Relaxed structures from a DFT study of Co on Al's site at the intrinsic stacking fault on (111) in Al (Fm-3m)

They can include metastable forms and reference structures, such as a clean host or a free molecule. Learned potentials proposed many of the starting structures, and made any amorphous part.

A guest at one site (Al131Co, net moment 0.3 μB), relaxed in r2SCAN:
132
Lattice="8.4746 -4.8928 0 0 9.7857 0 0 0 25.4309" pbc="T T T"
Al 2.825 0.049 0.056
Al 1.455 2.422 0.056
Al 4.195 2.422 0.056
Al 5.65 -3.262 2.282
Al 7.062 -0.815 2.283
Al 1.454 -0.744 2.283
Al 4.196 -0.744 2.283
Al 0.083 1.631 2.283
Co 2.825 1.631 2.287
Al 5.567 1.631 2.283
Al 1.454 4.005 2.283
Al 4.196 4.005 2.283
Al 7.062 4.077 2.283
Al 0 6.524 2.282
Al 2.825 6.524 2.283
Al 1.454 0.839 4.509
Al 4.196 0.839 4.509
Al 2.825 3.214 4.509
Al 7.09 -4.063 4.566
Al 5.624 -1.614 4.566
Al 8.448 -1.615 4.581
Al 7.035 0.83 4.566
Al 5.677 3.277 4.581
Al 1.414 5.677 4.566
Al 4.236 5.677 4.566
Al 2.825 8.124 4.581
Al 0.026 8.171 4.566
Al 7.058 -2.444 6.885
Al 0.007 0.004 6.881
Al 2.825 0.001 6.854
Al 5.642 0.004 6.881
Al 8.47 0.003 6.885
Al 1.413 2.446 6.854
Al 4.237 2.446 6.854
Al 7.067 2.449 6.885
Al 2.825 4.884 6.881
Al 5.654 4.896 6.885
Al 1.412 7.334 6.885
Al 4.238 7.334 6.885
Al 5.65 -3.262 9.196
Al 1.414 -0.817 9.186
Al 4.236 -0.817 9.186
Al 7.06 -0.814 9.189
Al -0.001 1.633 9.186
Al 2.825 1.631 9.175
Al 5.65 1.633 9.186
Al 1.41 4.077 9.186
Al 4.239 4.077 9.186
Al 7.064 4.079 9.189
Al 0 6.524 9.196
Al 2.825 6.521 9.189
Al 5.651 -1.629 11.512
Al 8.474 -1.63 11.512
Al 1.409 0.814 11.511
Al 4.24 0.814 11.511
Al 7.061 0.814 11.512
Al 2.825 3.265 11.511
Al 5.651 3.262 11.512
Al 8.474 3.263 11.512
Al 1.414 5.708 11.512
Al 4.235 5.708 11.512
Al 7.063 5.707 11.512
Al 2.825 8.154 11.512
Al 5.65 -3.262 13.85
Al 8.472 -3.262 13.849
Al 4.238 -0.818 13.849
Al 7.063 -0.816 13.85
Al 5.652 1.631 13.849
Al 1.411 4.079 13.849
Al 4.239 4.079 13.849
Al 7.061 4.077 13.85
Al 0 6.524 13.85
Al 2.825 6.525 13.85
Al 1.411 8.968 13.849
Al 2.825 1.631 13.855
Al 2.825 -1.629 16.173
Al 5.651 -1.63 16.176
Al 1.41 0.814 16.174
Al 4.24 0.814 16.174
Al 7.062 0.814 16.176
Al 0.001 3.261 16.173
Al 2.825 3.265 16.174
Al 5.648 3.261 16.173
Al 8.474 3.263 16.176
Al 1.414 5.709 16.176
Al 4.236 5.709 16.176
Al 7.063 5.707 16.176
Al 4.236 -2.446 18.485
Al 7.063 -2.445 18.485
Al 2.825 -0.002 18.485
Al 5.653 -0.002 18.486
Al 1.41 2.448 18.485
Al 4.239 2.448 18.485
Al 7.061 2.447 18.485
Al 0 4.891 18.485
Al 2.825 4.897 18.486
Al 5.65 4.891 18.485
Al 8.471 4.891 18.486
Al 1.414 7.34 18.485
Al 5.65 -3.262 20.795
Al 1.41 -0.814 20.806
Al 4.24 -0.814 20.806
Al 7.064 -0.816 20.804
Al 0 1.628 20.806
Al 2.825 1.631 20.817
Al 5.65 1.628 20.806
Al 1.415 4.079 20.806
Al 4.235 4.079 20.806
Al 7.06 4.076 20.804
Al 0 6.524 20.795
Al 2.825 6.526 20.804
Al 2.825 -1.622 23.117
Al 5.654 -1.634 23.112
Al 1.414 0.816 23.144
Al 4.236 0.816 23.144
Al 7.067 0.814 23.112
Al 0.008 3.257 23.117
Al 2.825 3.261 23.144
Al 5.642 3.257 23.117
Al 8.471 3.259 23.112
Al 1.412 5.713 23.112
Al 4.238 5.713 23.112
Al 7.058 5.706 23.112
Al 7.089 -2.461 25.428
Al 4.236 -2.416 25.428
Al 5.677 -0.016 25.414
Al 7.035 2.432 25.428
Al 0.026 4.876 25.428
Al 2.825 4.924 25.414
Al 5.624 4.876 25.428
Al 8.448 4.877 25.414
Al 1.414 7.37 25.428

A guest at one site (Al131Co, net moment 0.3 μB), relaxed in r2SCAN:
132
Lattice="8.4746 -4.8928 0 0 9.7857 0 0 0 25.4309" pbc="T T T"
Al 5.65 -3.261 2.294
Al 8.473 -3.261 2.294
Al 4.24 -0.817 2.295
Al 7.061 -0.816 2.294
Al 2.827 1.632 2.294
Al 5.649 1.632 2.294
Al 1.412 4.08 2.295
Al 4.238 4.077 2.294
Al 7.06 4.076 2.295
Al 0.001 6.523 2.294
Al 2.824 6.523 2.294
Al 1.412 8.968 2.294
Al 2.827 -1.63 4.612
Al 5.65 -1.631 4.61
Al 1.412 0.815 4.625
Al 4.238 0.813 4.612
Al 7.062 0.815 4.601
Al 0.002 3.264 4.612
Al 2.823 3.264 4.612
Al 5.649 3.261 4.61
Al 8.472 3.263 4.612
Al 1.412 5.709 4.61
Al 4.237 5.708 4.601
Al 7.062 5.706 4.612
Al 7.069 -2.45 6.927
Al 5.655 -0.002 6.923
Al 8.473 0.006 6.923
Al 4.231 2.442 6.927
Al 7.058 2.442 6.923
Al 2.826 4.898 6.923
Al 5.644 4.891 6.923
Al 1.412 7.347 6.927
Al 4.241 7.335 6.923
Al 0.001 0 6.953
Al 2.824 0 6.953
Al 1.412 2.445 6.953
Al 5.679 -3.278 9.236
Al 4.271 -0.835 9.214
Al 7.091 -0.832 9.236
Al 5.621 1.614 9.236
Al 1.412 4.116 9.214
Al 4.209 4.061 9.236
Al 7.029 4.058 9.214
Al 0 6.557 9.236
Al 2.825 6.557 9.236
Al 1.412 -0.768 9.294
Al 0.041 1.607 9.294
Al 2.784 1.607 9.294
Co 1.412 0.815 11.448
Al 7.145 -4.096 11.523
Al 2.8 -1.55 11.523
Al 5.651 -1.632 11.524
Al 4.155 0.797 11.523
Al 7.062 0.815 11.528
Al 0.057 3.199 11.523
Al 2.767 3.199 11.523
Al 5.648 3.261 11.524
Al 1.412 5.71 11.524
Al 4.237 5.708 11.528
Al 0.025 8.236 11.523
Al 5.672 -3.276 13.821
Al 1.412 -0.771 13.772
Al 4.262 -0.83 13.85
Al 7.085 -0.828 13.821
Al 0.038 1.609 13.772
Al 2.787 1.609 13.772
Al 5.628 1.617 13.821
Al 8.474 1.657 13.821
Al 1.412 4.106 13.85
Al 4.215 4.065 13.821
Al 7.037 4.063 13.85
Al 2.826 6.55 13.821
Al 7.066 -4.076 16.146
Al 2.821 -1.628 16.146
Al 5.656 -1.635 16.146
Al 1.412 0.815 16.122
Al 4.233 0.817 16.146
Al 7.062 0.815 16.139
Al 0.001 3.257 16.146
Al 2.824 3.257 16.146
Al 5.643 3.258 16.146
Al 1.412 5.716 16.146
Al 4.237 5.708 16.139
Al 0.004 8.157 16.146
Al 4.237 -2.447 18.453
Al 7.061 -2.446 18.461
Al -0.001 0 18.455
Al 2.826 0 18.455
Al 5.65 0 18.453
Al 1.412 2.447 18.455
Al 4.239 2.447 18.461
Al 7.062 2.446 18.453
Al 0 4.893 18.453
Al 2.825 4.893 18.453
Al 5.65 4.893 18.453
Al 1.412 7.337 18.461
Al 5.648 -3.261 20.776
Al 8.471 -3.26 20.778
Al 4.238 -0.816 20.773
Al 7.061 -0.815 20.776
Al 2.828 1.633 20.778
Al 5.651 1.631 20.776
Al 1.412 4.078 20.773
Al 4.238 4.078 20.776
Al 7.062 4.077 20.773
Al 0 6.522 20.776
Al 2.825 6.522 20.776
Al 1.412 8.966 20.778
Al 5.648 -1.63 23.09
Al 8.473 -1.627 23.089
Al 1.412 0.815 23.095
Al 4.241 0.815 23.089
Al 7.062 0.815 23.092
Al 2.826 3.265 23.089
Al 5.651 3.263 23.09
Al 8.472 3.259 23.089
Al 1.412 5.706 23.09
Al 4.237 5.708 23.092
Al 7.058 5.708 23.089
Al 2.827 8.152 23.089
Al 4.238 -2.445 25.41
Al 7.063 -2.447 25.407
Al 2.828 -0.002 25.407
Al 5.649 -0.001 25.41
Al 1.412 2.45 25.407
Al 4.236 2.446 25.407
Al 7.062 2.448 25.41
Al 0.002 4.892 25.41
Al 2.823 4.892 25.41
Al 5.651 4.892 25.41
Al 8.472 4.891 25.407
Al 1.412 7.34 25.407

A guest at one site (Al131Co, net moment 0.6 μB), relaxed in r2SCAN:
132
Lattice="8.4746 -4.8928 0 0 9.7857 0 0 0 25.4309" pbc="T T T"
Al 5.65 -3.262 2.291
Al 1.41 -0.815 2.301
Al 4.24 -0.815 2.301
Al 7.064 -0.816 2.299
Al -0.001 1.628 2.301
Al 2.825 1.631 2.313
Al 5.65 1.628 2.301
Al 1.414 4.079 2.301
Al 4.236 4.079 2.301
Al 7.06 4.076 2.299
Al 0 6.524 2.291
Al 2.825 6.526 2.299
Al 2.825 -1.622 4.612
Al 5.654 -1.634 4.609
Al 1.413 0.816 4.637
Al 4.237 0.816 4.637
Al 7.067 0.813 4.609
Al 0.008 3.257 4.612
Al 2.825 3.261 4.637
Al 5.642 3.257 4.612
Al 8.47 3.259 4.609
Al 1.412 5.714 4.609
Al 4.237 5.714 4.609
Al 7.058 5.706 4.609
Al 7.089 -2.461 6.926
Al 4.236 -2.416 6.926
Al 5.677 -0.016 6.914
Al 7.036 2.432 6.926
Al 0.026 4.877 6.926
Al 2.825 4.924 6.914
Al 5.624 4.877 6.926
Al 8.447 4.877 6.914
Al 1.413 7.369 6.926
Al 2.825 0.047 6.975
Al 1.453 2.423 6.975
Al 4.197 2.423 6.975
Al 5.65 -3.262 9.21
Al 7.066 -0.818 9.207
Al 1.453 -0.743 9.206
Al 4.197 -0.743 9.206
Al 0.083 1.63 9.206
Co 2.825 1.631 9.151
Al 5.566 1.63 9.206
Al 1.455 4.006 9.206
Al 4.195 4.006 9.206
Al 7.058 4.075 9.207
Al 0 6.524 9.21
Al 2.825 6.528 9.207
Al 7.084 -4.064 11.497
Al 5.627 -1.619 11.497
Al 8.449 -1.616 11.518
Al 1.449 0.837 11.452
Al 4.2 0.837 11.452
Al 7.041 0.829 11.497
Al 2.825 3.219 11.452
Al 5.675 3.277 11.518
Al 1.412 5.683 11.497
Al 4.238 5.683 11.497
Al 2.825 8.125 11.518
Al 0.022 8.167 11.497
Al 5.65 -3.262 13.827
Al 1.415 -0.813 13.832
Al 4.234 -0.813 13.832
Al 7.056 -0.812 13.833
Al 0.004 1.632 13.832
Al 2.825 1.631 13.809
Al 5.646 1.632 13.832
Al 1.413 4.073 13.832
Al 4.236 4.073 13.832
Al 7.068 4.081 13.833
Al 0 6.524 13.827
Al 2.825 6.517 13.833
Al 7.062 -4.076 16.154
Al 5.649 -1.631 16.154
Al 8.472 -1.63 16.157
Al 1.411 0.815 16.154
Al 4.238 0.815 16.154
Al 7.062 0.816 16.154
Al 2.825 3.263 16.154
Al 5.652 3.263 16.157
Al 1.412 5.708 16.154
Al 4.238 5.708 16.154
Al 0.001 8.154 16.154
Al 2.825 8.152 16.157
Al 7.062 -2.445 18.464
Al 0 0 18.463
Al 2.825 -0.004 18.465
Al 5.65 0 18.463
Al 8.473 0 18.464
Al 1.409 2.449 18.465
Al 4.241 2.449 18.465
Al 7.063 2.448 18.464
Al 2.825 4.893 18.463
Al 5.651 4.893 18.464
Al 1.413 7.338 18.464
Al 4.236 7.338 18.464
Al 5.65 -3.262 20.784
Al 8.472 -3.262 20.781
Al 4.239 -0.818 20.781
Al 7.061 -0.815 20.783
Al 2.825 1.631 20.786
Al 5.653 1.631 20.781
Al 1.411 4.08 20.781
Al 4.239 4.08 20.781
Al 7.063 4.078 20.783
Al 0 6.524 20.784
Al 2.825 6.523 20.783
Al 1.411 8.968 20.781
Al 7.063 -4.078 23.099
Al 2.825 -1.629 23.096
Al 5.65 -1.63 23.099
Al 1.41 0.814 23.097
Al 4.24 0.814 23.097
Al 7.061 0.815 23.099
Al 0.001 3.261 23.096
Al 2.825 3.265 23.097
Al 5.648 3.261 23.096
Al 1.414 5.708 23.099
Al 4.236 5.708 23.099
Al 0 8.156 23.099
Al 4.236 -2.446 25.415
Al 7.063 -2.445 25.415
Al 2.825 -0.002 25.414
Al 5.652 -0.001 25.416
Al 1.411 2.447 25.414
Al 4.239 2.447 25.414
Al 7.062 2.448 25.415
Al -0.001 4.892 25.415
Al 2.825 4.896 25.416
Al 5.65 4.892 25.415
Al 8.472 4.891 25.416
Al 1.414 7.339 25.415

A guest at one site (Al131Co, net moment 0.2 μB), relaxed in r2SCAN:
132
Lattice="8.4746 -4.8928 0 0 9.7857 0 0 0 25.4309" pbc="T T T"
Al 0 0 0.006
Al 5.658 -3.267 2.305
Al 1.412 -0.815 2.333
Al 4.242 -0.818 2.3
Al 7.062 -0.81 2.3
Al 0 1.63 2.333
Al 2.816 1.626 2.305
Al 5.645 1.628 2.3
Al 1.413 4.083 2.3
Al 4.232 4.075 2.3
Al 7.063 4.078 2.333
Al 0 6.534 2.305
Al 2.83 6.521 2.3
Al 2.855 -1.648 4.601
Al 5.678 -1.648 4.616
Al 4.209 0.8 4.616
Al 7.063 0.848 4.616
Al 2.797 3.245 4.616
Al 5.62 3.245 4.601
Al 0 3.296 4.601
Al 1.412 5.741 4.616
Al 4.266 5.693 4.616
Al 7.105 -4.102 4.673
Al 1.37 0.791 4.673
Al 0 8.204 4.673
Al 7.105 -2.52 6.902
Al 4.237 -2.446 6.904
Co 0 0 6.862
Al 2.74 0 6.902
Al 5.65 0 6.905
Al 1.37 2.373 6.902
Al 4.238 2.447 6.904
Al 7.105 2.52 6.902
Al 0 4.893 6.904
Al 2.825 4.893 6.905
Al 5.735 4.893 6.902
Al 1.37 7.413 6.902
Al 1.368 -0.79 9.119
Al 0 1.58 9.119
Al 7.106 4.103 9.119
Al 5.624 -3.247 9.197
Al 4.209 -0.8 9.182
Al 7.063 -0.848 9.182
Al 2.851 1.646 9.197
Al 5.677 1.648 9.182
Al 1.411 4.045 9.182
Al 4.266 4.093 9.182
Al 0 6.494 9.197
Al 2.798 6.541 9.182
Al 7.062 -4.077 11.473
Al 2.816 -1.626 11.499
Al 5.649 -1.627 11.506
Al 1.413 0.816 11.473
Al 4.241 0.815 11.506
Al 7.059 0.813 11.506
Al 0 3.252 11.499
Al 2.826 3.266 11.506
Al 5.659 3.267 11.499
Al 1.415 5.706 11.506
Al 4.234 5.707 11.506
Al 0 8.154 11.473
Al 5.65 -3.262 13.839
Al 1.413 -0.816 13.831
Al 4.236 -0.816 13.84
Al 7.063 -0.816 13.84
Al 0 1.632 13.831
Al 2.825 1.631 13.839
Al 5.65 1.632 13.84
Al 1.412 4.077 13.84
Al 4.238 4.077 13.84
Al 7.062 4.077 13.831
Al 0 6.524 13.839
Al 2.824 6.525 13.84
Al 7.06 -4.076 16.16
Al 2.824 -1.631 16.159
Al 5.648 -1.631 16.16
Al 1.415 0.817 16.16
Al 4.238 0.817 16.16
Al 7.063 0.814 16.16
Al 0 3.261 16.159
Al 2.826 3.262 16.16
Al 5.65 3.262 16.159
Al 1.411 5.707 16.16
Al 4.237 5.71 16.16
Al 0 8.152 16.16
Al 4.236 -2.446 18.471
Al 7.061 -2.444 18.469
Al 0 0 18.473
Al 2.828 0 18.469
Al 5.65 0 18.471
Al 1.414 2.449 18.469
Al 4.238 2.447 18.471
Al 7.061 2.444 18.469
Al 0 4.892 18.471
Al 2.825 4.893 18.471
Al 5.647 4.893 18.469
Al 1.414 7.337 18.469
Al 5.651 -3.263 20.789
Al 1.415 -0.817 20.789
Al 4.236 -0.816 20.791
Al 7.063 -0.816 20.791
Al 0 1.634 20.789
Al 2.823 1.63 20.789
Al 5.65 1.632 20.791
Al 1.411 4.077 20.791
Al 4.239 4.077 20.791
Al 7.059 4.076 20.789
Al 0 6.525 20.789
Al 2.825 6.525 20.791
Al 7.061 -4.076 23.106
Al 2.827 -1.632 23.107
Al 5.649 -1.633 23.105
Al 1.414 0.816 23.106
Al 4.236 0.817 23.105
Al 7.064 0.816 23.105
Al 0 3.265 23.107
Al 2.825 3.26 23.105
Al 5.647 3.26 23.107
Al 1.411 5.709 23.105
Al 4.238 5.709 23.105
Al 0 8.153 23.106
Al 4.239 -2.448 25.422
Al 7.064 -2.445 25.425
Al 2.825 -0.002 25.425
Al 5.65 0 25.413
Al 1.41 2.448 25.425
Al 4.235 2.445 25.422
Al 7.06 2.448 25.425
Al 0 4.895 25.422
Al 2.825 4.893 25.413
Al 5.65 4.89 25.425
Al 1.415 7.34 25.425

A guest at one site (Al131Co, net moment 0.3 μB), relaxed in r2SCAN:
132
Lattice="8.4746 -4.8928 0 0 9.7857 0 0 0 25.4309" pbc="T T T"
Al 1.37 -0.791 2.2
Al 0 1.582 2.2
Al 7.105 4.102 2.2
Al 5.623 -3.247 2.273
Al 4.21 -0.801 2.259
Al 7.064 -0.846 2.259
Al 2.851 1.646 2.273
Al 5.676 1.647 2.259
Al 1.411 4.047 2.259
Al 4.264 4.091 2.259
Al 0 6.493 2.273
Al 2.799 6.54 2.259
Al 7.064 -4.078 4.54
Al 1.411 0.815 4.54
Al 0 8.156 4.54
Al 2.816 -1.626 4.568
Al 5.645 -1.628 4.573
Al 4.242 0.818 4.573
Al 7.062 0.81 4.573
Al 0 3.252 4.568
Al 2.83 3.264 4.573
Al 5.658 3.267 4.568
Al 1.412 5.703 4.573
Al 4.233 5.711 4.573
Al 4.235 -2.445 6.886
Al 7.06 -2.447 6.884
Al 0 0 6.872
Al 2.826 0.002 6.884
Al 5.65 0 6.894
Al 1.415 2.446 6.884
Al 4.239 2.448 6.886
Al 7.064 2.445 6.884
Al 0 4.891 6.886
Al 2.825 4.893 6.894
Al 5.649 4.895 6.884
Al 1.411 7.337 6.884
Al 5.647 -3.26 9.194
Al 1.415 -0.817 9.195
Al 4.237 -0.817 9.195
Al 7.063 -0.815 9.195
Al 0 1.634 9.195
Al 2.828 1.633 9.194
Al 5.649 1.632 9.195
Al 1.411 4.078 9.195
Al 4.238 4.076 9.195
Al 7.059 4.076 9.195
Al 0 6.52 9.194
Al 2.826 6.525 9.195
Al 7.06 -4.076 11.52
Al 2.825 -1.631 11.52
Al 5.649 -1.631 11.519
Al 1.414 0.817 11.52
Al 4.237 0.816 11.519
Al 7.063 0.815 11.519
Al 0 3.262 11.52
Al 2.825 3.261 11.519
Al 5.65 3.262 11.52
Al 1.412 5.708 11.519
Al 4.237 5.709 11.519
Al 0 8.152 11.52
Al 5.65 -3.262 13.857
Al 1.414 -0.817 13.857
Al 4.237 -0.816 13.858
Al 7.063 -0.815 13.858
Al 0 1.633 13.857
Al 2.825 1.631 13.857
Al 5.649 1.631 13.858
Al 1.412 4.078 13.858
Al 4.237 4.077 13.858
Al 7.06 4.076 13.857
Al 0 6.524 13.857
Al 2.825 6.524 13.858
Al 7.059 -4.076 16.182
Al 2.828 -1.633 16.182
Al 5.649 -1.632 16.182
Al 1.415 0.817 16.182
Al 4.237 0.817 16.182
Al 7.063 0.815 16.182
Al 0 3.266 16.182
Al 2.826 3.261 16.182
Al 5.647 3.26 16.182
Al 1.411 5.708 16.182
Al 4.238 5.709 16.182
Al 0 8.151 16.182
Al 4.239 -2.448 18.491
Al 7.064 -2.445 18.493
Al 0 0 18.505
Al 2.826 -0.002 18.493
Al 5.65 0 18.483
Al 1.411 2.448 18.493
Al 4.235 2.445 18.491
Al 7.06 2.447 18.493
Al 0 4.895 18.491
Al 2.825 4.893 18.483
Al 5.649 4.891 18.493
Al 1.415 7.34 18.493
Al 5.658 -3.267 20.809
Al 1.411 -0.815 20.837
Al 4.242 -0.818 20.804
Al 7.062 -0.81 20.804
Al 0 1.629 20.837
Al 2.816 1.626 20.809
Al 5.645 1.628 20.804
Al 1.412 4.083 20.804
Al 4.233 4.075 20.804
Al 7.064 4.078 20.837
Al 0 6.534 20.809
Al 2.83 6.521 20.804
Al 2.851 -1.646 23.104
Al 5.676 -1.647 23.118
Al 4.21 0.801 23.118
Al 7.064 0.846 23.118
Al 2.799 3.245 23.118
Al 5.623 3.247 23.104
Al 0 3.292 23.104
Al 1.411 5.739 23.118
Al 4.264 5.694 23.118
Al 7.105 -4.102 23.177
Al 1.37 0.791 23.177
Al 0 8.204 23.177
Al 7.104 -2.519 25.404
Al 4.237 -2.446 25.404
Co 0 0 25.404
Al 2.741 0 25.404
Al 5.65 0 25.404
Al 1.371 2.374 25.404
Al 4.237 2.446 25.404
Al 7.104 2.519 25.404
Al 0 4.893 25.404
Al 2.825 4.893 25.404
Al 5.733 4.893 25.404
Al 1.371 7.412 25.404
